Relaxed crystal structures

Sc5O6 (C2/m), relaxed in r2SCAN+rVV10:
{"group": "C2/m", "cell": {"a": 5.38, "b": 9.307, "c": 5.343, "beta": 109.34}, "sites": [["Sc", "2a", 0, 0, 0], ["Sc", "4g", 0, 0.3415, 0], ["Sc", "4h", 0, 0.1667, 0.5], ["O", "4i", 0.2401, 0, 0.7507], ["O", "8j", 0.2396, 0.1732, 0.2394]]}

Sc2V2C3 (C2/m), relaxed in r2SCAN+rVV10:
{"group": "C2/m", "cell": {"a": 10.729, "b": 3.149, "c": 5.323, "beta": 108.37}, "sites": [["Sc", "4i", 0.3886, 0, 0.1598], ["V", "4i", 0.1506, 0, 0.3347], ["C", "2a", 0, 0, 0], ["C", "4i", 0.2501, 0, 0.7305]]}

ScAuAl2 (Cmcm), relaxed in r2SCAN+rVV10:
{"group": "Cmcm", "cell": {"a": 4.247, "b": 9.932, "c": 6.704}, "sites": [["Sc", "4c", 0, 0.0743, 0.25], ["Au", "4c", 0, 0.7906, 0.25], ["Al", "8f", 0, 0.3709, 0.05]]}

Al (Fm-3m), relaxed in r2SCAN+rVV10:
{"group": "Fm-3m", "cell": {"a": 3.988}, "sites": [["Al", "4a", 0, 0, 0]]}

Sc2InS (R-3m), relaxed in r2SCAN+rVV10:
{"group": "R-3m", "cell": {"a": 3.558, "c": 22.595}, "sites": [["Sc", "6c", 0, 0, 0.2328], ["In", "3a", 0, 0, 0], ["S", "3b", 0, 0, 0.5]]}

Sc2InS (P63/mmc), relaxed in r2SCAN+rVV10:
{"group": "P6_3/mmc", "cell": {"a": 3.564, "c": 15.072}, "sites": [["Sc", "4f", "1/3", "2/3", 0.098], ["In", "2d", "1/3", "2/3", 0.75], ["S", "2a", 0, 0, 0]]}

Sc3As2Se (Immm), relaxed in r2SCAN:
{"group": "Immm", "cell": {"a": 3.864, "b": 5.468, "c": 11.618}, "sites": [["Sc", "2a", 0, 0, 0], ["Sc", "4i", 0, 0, 0.3261], ["As", "4j", 0.5, 0, 0.165], ["Se", "2d", 0.5, 0, 0.5]]}

Sc9Al3O2 (P-3m1), relaxed in r2SCAN+rVV10:
{"group": "P-3m1", "cell": {"a": 6.211, "c": 7.605}, "sites": [["Sc", "3e", 0.5, 0, 0], ["Sc", "6i", 0.1663, 0.8337, 0.333], ["Al", "1a", 0, 0, 0], ["Al", "2d", "1/3", "2/3", 0.6659], ["O", "2d", "1/3", "2/3", 0.1617]]}

Sc3As2Se (P-3m1), relaxed in r2SCAN+rVV10:
{"group": "P-3m1", "cell": {"a": 3.856, "c": 9.465}, "sites": [["Sc", "1a", 0, 0, 0], ["Sc", "2d", "1/3", "2/3", 0.6785], ["As", "2d", "1/3", "2/3", 0.1663], ["Se", "1b", 0, 0, 0.5]]}
